Relaxed structures: Fm-3m Al(111) on Fd-3m Mg2GeO4(111)

8 cells of Al(111) on 2 of Mg2GeO4(111), with [10-1] along [1-10]; the film is strained by +3.3% and +3.3% in the plane and −2.4% along its normal. The learned potential PET-MAD placed the film on the substrate, for up to three pairs of terminations. DFT then relaxed up to 6 Å on each side of the interface, with the rest of the substrate held and the rest of the film rigid, and the same atoms of each slab alone.

The interface (Al48Ge16Mg32O64), relaxed in r2SCAN+rVV10:
160
Lattice="-2.9065 5.0342 0 -8.7195 -5.0342 0 0 0 46.08" pbc="T T F"
O -11.607 0.004 7.124
O -3.005 1.613 7.277
O -8.631 1.728 7.316
Mg -7.3 -4.212 8.097
Mg -1.429 0.82 8.061
Mg -2.899 3.376 8.051
Mg -5.795 -1.788 8.412
Mg -7.354 0.906 8.412
Mg -4.239 0.907 8.439
O -10.143 -2.501 9.335
O -5.809 0.002 9.293
O -7.312 -2.503 9.422
O -8.73 -0.049 9.425
O -2.871 -0.033 9.475
O -7.205 2.551 9.518
O -4.369 2.562 9.473
O -8.698 -5.019 9.583
Ge -8.763 -1.705 10.051
Ge -5.761 3.384 10.133
Mg -8.814 1.623 10.64
Mg -2.811 1.734 10.598
Ge -5.814 0 11.206
Ge -0.003 -0.001 11.294
O -8.724 -1.681 11.837
O -5.819 -1.675 11.785
O -7.266 0.832 11.785
O -4.368 0.833 11.775
O -7.253 -4.188 11.904
O -1.466 0.851 11.882
O -2.902 3.34 11.882
O -5.811 3.356 11.901
Mg -7.266 -2.517 13.039
Mg -4.36 -2.517 13.039
Mg -8.72 0 13.039
Mg -2.907 0 13.039
Mg -4.36 2.517 13.039
Mg -1.453 2.517 13.039
O -8.72 -3.353 14.224
O -5.813 -3.356 14.222
O -10.17 -0.841 14.224
O -7.269 -0.841 14.224
O -4.357 -0.841 14.224
O -1.456 -0.841 14.224
O -5.813 1.681 14.224
O -2.907 1.678 14.222
Ge -5.813 0 14.819
Ge 0 0 14.819
Mg -8.72 -1.678 15.412
Mg -2.907 -1.678 15.412
Ge -5.813 -3.356 16.005
Ge -2.907 1.678 16.005
O -10.17 -2.515 16.599
O -7.269 -2.515 16.599
O -4.357 -2.516 16.599
O -8.72 -0.003 16.599
O -5.813 0 16.602
O -2.907 -0.003 16.599
O 0 0 16.602
O -4.362 2.519 16.599
Mg -8.72 -3.356 17.785
Mg -10.173 -0.839 17.785
Mg -7.266 -0.839 17.785
Mg -4.36 -0.839 17.785
Mg -1.453 -0.839 17.785
Mg -5.813 1.678 17.785
O -7.269 -4.197 18.97
O -8.72 -1.678 18.968
O -5.813 -1.675 18.97
O -2.907 -1.678 18.968
O -7.264 0.837 18.97
O -4.362 0.837 18.97
O -1.451 0.838 18.97
O -2.906 3.359 18.97
Ge -5.813 -3.356 19.565
Ge -2.907 1.678 19.565
Mg -5.813 0 20.158
Mg 0 0 20.158
Ge -8.716 -1.677 20.754
Ge -5.814 3.354 20.757
O -8.723 -3.355 21.334
O -5.805 -3.351 21.342
O -10.167 -0.84 21.345
O -7.27 -0.837 21.347
O -5.812 1.68 21.349
O -2.914 1.674 21.34
O -4.361 4.194 21.336
O -4.358 -0.842 21.353
Mg -7.243 -4.178 22.501
Mg -5.809 -1.683 22.541
Mg -7.271 0.844 22.544
Mg -1.478 0.851 22.512
Mg -2.913 3.327 22.515
Mg -4.354 0.842 22.558
O -11.62 0.002 23.6
O -7.292 -2.512 23.726
O -5.81 -0.007 23.676
O -8.72 0.036 23.8
O -2.888 -0.006 23.756
O -7.275 2.486 23.789
O -4.351 2.524 23.764
O -1.462 2.518 23.764
Ge -8.726 -1.67 24.488
Ge -2.912 -1.68 24.488
Mg -5.892 -3.281 24.933
Mg -2.92 1.657 24.969
Ge -2.905 5.025 25.309
Ge -6.01 0.126 25.434
O -7.334 -4.219 26.043
O -5.785 -1.613 26.047
O -4.385 0.762 26.063
O -1.377 0.794 26.067
O -2.885 3.425 26.062
Al -5.801 3.293 27.297
Al -8.634 -1.659 27.352
Al -5.727 -1.785 27.796
Al -10.034 0.816 27.813
Al -7.227 0.814 27.754
Al -4.272 0.829 27.815
Al -1.442 0.833 27.846
Al -2.857 3.301 27.838
Al -8.64 -3.352 29.943
Al -7.208 -0.884 29.949
Al -4.264 -0.89 29.929
Al -10.079 -0.881 29.958
Al -8.641 1.643 30.05
Al -2.842 1.65 30.043
Al -5.749 1.656 29.95
Al -4.325 4.144 29.96
Al -10.095 -2.543 32.249
Al -7.188 -2.543 32.249
Al -11.548 -0.025 32.249
Al -8.641 -0.025 32.249
Al -5.735 -0.025 32.249
Al -2.828 -0.025 32.249
Al -7.188 2.492 32.249
Al -4.282 2.492 32.249
Al -8.641 -1.704 34.489
Al -5.735 -1.704 34.489
Al -10.095 0.814 34.489
Al -7.188 0.814 34.489
Al -4.282 0.814 34.489
Al -1.375 0.814 34.489
Al -5.735 3.331 34.489
Al -2.828 3.331 34.489
Al -8.64 -3.382 36.724
Al -10.093 -0.865 36.724
Al -7.186 -0.865 36.724
Al -4.28 -0.865 36.724
Al -8.64 1.652 36.724
Al -5.733 1.652 36.724
Al -2.827 1.652 36.724
Al -4.28 4.17 36.724
Al -10.095 -2.539 38.996
Al -7.188 -2.539 38.996
Al -11.548 -0.022 38.996
Al -8.642 -0.021 38.996
Al -5.735 -0.021 38.996
Al -2.829 -0.022 38.996
Al -7.188 2.496 38.996
Al -4.282 2.496 38.996

The strained slab of Fm-3m Al(111) alone (Al48), relaxed in r2SCAN+rVV10:
48
Lattice="-2.9065 5.0342 0 -8.7195 -5.0342 0 0 0 25.6" pbc="T T F"
Al -8.643 -1.72 7.133
Al -5.737 -1.72 7.133
Al -10.096 0.797 7.133
Al -7.19 0.797 7.133
Al -4.283 0.797 7.133
Al -1.377 0.797 7.133
Al -5.737 3.314 7.133
Al -2.83 3.314 7.133
Al -8.647 -3.399 9.425
Al -10.1 -0.882 9.425
Al -7.194 -0.882 9.425
Al -4.287 -0.882 9.425
Al -8.647 1.635 9.425
Al -5.741 1.635 9.425
Al -2.834 1.635 9.425
Al -4.287 4.152 9.425
Al -10.092 -2.554 11.679
Al -7.186 -2.554 11.679
Al -11.545 -0.037 11.679
Al -8.639 -0.037 11.679
Al -5.732 -0.037 11.679
Al -2.826 -0.037 11.679
Al -7.186 2.48 11.679
Al -4.279 2.48 11.679
Al -8.639 -1.715 13.92
Al -5.732 -1.715 13.92
Al -10.092 0.802 13.92
Al -7.186 0.802 13.92
Al -4.279 0.802 13.92
Al -1.373 0.802 13.92
Al -5.732 3.319 13.92
Al -2.826 3.319 13.92
Al -8.637 -3.393 16.154
Al -10.09 -0.876 16.154
Al -7.184 -0.876 16.154
Al -4.277 -0.876 16.154
Al -8.637 1.641 16.154
Al -5.731 1.641 16.154
Al -2.824 1.641 16.154
Al -4.277 4.158 16.154
Al -10.092 -2.55 18.426
Al -7.186 -2.55 18.426
Al -11.546 -0.033 18.426
Al -8.639 -0.033 18.426
Al -5.733 -0.033 18.426
Al -2.826 -0.033 18.426
Al -7.186 2.484 18.426
Al -4.279 2.484 18.426

The interface (Al48Ge16Mg32O64), relaxed in r2SCAN+rVV10:
160
Lattice="-2.9065 5.0342 0 -8.7195 -5.0342 0 0 0 44.8" pbc="T T F"
O -7.088 -2.02 6.531
O -6.611 2.138 6.559
O -1.329 2.263 6.622
O -4.375 4.054 6.782
O -4.339 -0.145 6.913
Mg -5.546 -3.05 7.19
Ge -8.52 -2.513 7.317
Ge -3.127 -1.464 7.259
Mg -2.966 1.707 7.55
O -7.825 -4.208 7.95
Ge -0.516 -0.25 8.122
Ge -5.669 -0.01 8.249
O -7.282 0.723 8.704
O -5.74 -1.727 8.849
O -1.677 0.806 8.922
O -2.949 3.292 8.91
O -8.69 -1.785 8.98
O -2.953 -1.613 9.037
O -4.449 0.969 9.066
Mg -8.617 -0.08 10.011
Mg -7.248 2.45 10.047
Mg -7.2 -2.467 10.117
Mg -1.476 2.488 10.06
Mg -4.381 2.573 10.145
Mg -3.016 0.046 10.162
O -8.687 -3.374 11.246
O -10.169 -0.807 11.216
O -8.721 1.625 11.235
O -4.393 -0.876 11.314
O -7.254 -0.847 11.285
O -1.47 -0.805 11.311
O -5.852 1.676 11.314
O -2.915 1.712 11.309
Ge -5.813 0 11.872
Ge 0 0 11.872
Mg -8.72 -1.678 12.465
Mg -2.907 -1.678 12.465
Ge -5.813 -3.356 13.058
Ge -2.907 1.678 13.058
O -10.17 -2.515 13.653
O -7.269 -2.515 13.653
O -4.357 -2.516 13.653
O -8.72 -0.003 13.653
O -5.813 0 13.655
O -2.907 -0.003 13.653
O 0 0 13.655
O -4.362 2.519 13.653
Mg -8.72 -3.356 14.838
Mg -10.173 -0.839 14.838
Mg -7.266 -0.839 14.838
Mg -4.36 -0.839 14.838
Mg -1.453 -0.839 14.838
Mg -5.813 1.678 14.838
O -7.269 -4.197 16.024
O -8.72 -1.678 16.021
O -5.813 -1.675 16.024
O -2.907 -1.678 16.021
O -7.264 0.837 16.024
O -4.362 0.837 16.024
O -1.451 0.838 16.024
O -2.906 3.359 16.024
Ge -5.813 -3.356 16.618
Ge -2.907 1.678 16.618
Mg -5.813 0 17.211
Mg 0 0 17.211
Ge -8.72 -1.678 17.805
Ge -2.907 -1.678 17.805
O -8.72 -3.359 18.399
O -5.813 -3.356 18.401
O -10.175 -0.837 18.399
O -7.264 -0.837 18.399
O -4.362 -0.838 18.399
O -1.451 -0.837 18.399
O -5.813 1.675 18.399
O -2.907 1.678 18.401
Mg -7.266 -4.195 19.584
Mg -5.813 -1.678 19.584
Mg -7.266 0.839 19.584
Mg -4.36 0.839 19.584
Mg -1.453 0.839 19.584
Mg -2.907 3.356 19.584
O -7.266 -2.52 20.79
O -4.363 -2.517 20.782
O -8.728 -0.003 20.778
O -5.813 -0.008 20.756
O -2.898 0.009 20.764
O -0.001 0.001 20.777
O -4.356 2.518 20.78
O -1.454 2.515 20.788
Ge -2.906 -1.668 21.346
Ge -8.72 -1.678 21.372
Mg -8.729 1.667 21.984
Mg -2.896 1.673 21.981
Ge -5.81 -0.02 22.537
Ge -2.911 5.03 22.559
O -2.903 -1.65 23.125
O -7.271 0.778 23.119
O -4.356 0.791 23.117
O -8.723 -1.689 23.17
O -5.807 -1.667 23.182
O -10.198 0.817 23.192
O -1.429 0.828 23.193
O -2.913 3.376 23.183
Mg -2.917 -0.01 24.343
Mg -7.218 2.445 24.285
Mg -4.406 2.454 24.287
Mg -10.173 -2.505 24.363
Mg -7.268 -2.516 24.358
Mg -8.715 -0.018 24.356
O -8.697 1.682 25.291
O -2.928 1.684 25.291
O -5.81 1.873 25.421
Al -8.718 -3.334 27.036
Al -10.159 -0.828 27.032
Al -2.863 1.718 27.05
Al -5.86 -3.345 27.05
Al -7.307 -0.875 27.077
Al -4.351 -0.827 27.127
Al -1.443 -0.781 27.102
Al -5.819 1.616 27.112
Al -7.276 -4.192 29.327
Al -8.725 -1.679 29.306
Al -5.816 -1.67 29.347
Al -4.342 0.846 29.325
Al -1.45 0.847 29.331
Al -7.287 0.85 29.322
Al -5.807 3.348 29.313
Al -2.902 3.377 29.327
Al -7.271 -2.51 31.596
Al -4.365 -2.51 31.596
Al -8.725 0.008 31.596
Al -5.818 0.008 31.596
Al -2.912 0.008 31.596
Al -0.005 0.008 31.596
Al -4.365 2.525 31.596
Al -1.458 2.525 31.596
Al -8.725 -3.349 33.837
Al -5.818 -3.349 33.837
Al -10.178 -0.831 33.837
Al -7.271 -0.832 33.837
Al -4.365 -0.832 33.837
Al -1.458 -0.832 33.837
Al -5.818 1.686 33.837
Al -2.912 1.686 33.837
Al -7.272 -4.189 36.071
Al -8.725 -1.672 36.071
Al -5.819 -1.672 36.071
Al -2.912 -1.672 36.071
Al -7.272 0.845 36.071
Al -4.366 0.845 36.071
Al -1.459 0.845 36.071
Al -2.912 3.362 36.071
Al -7.275 -2.507 38.343
Al -4.368 -2.507 38.343
Al -8.728 0.01 38.343
Al -5.821 0.01 38.343
Al -2.915 0.01 38.343
Al -0.008 0.01 38.343
Al -4.368 2.527 38.343
Al -1.462 2.527 38.343
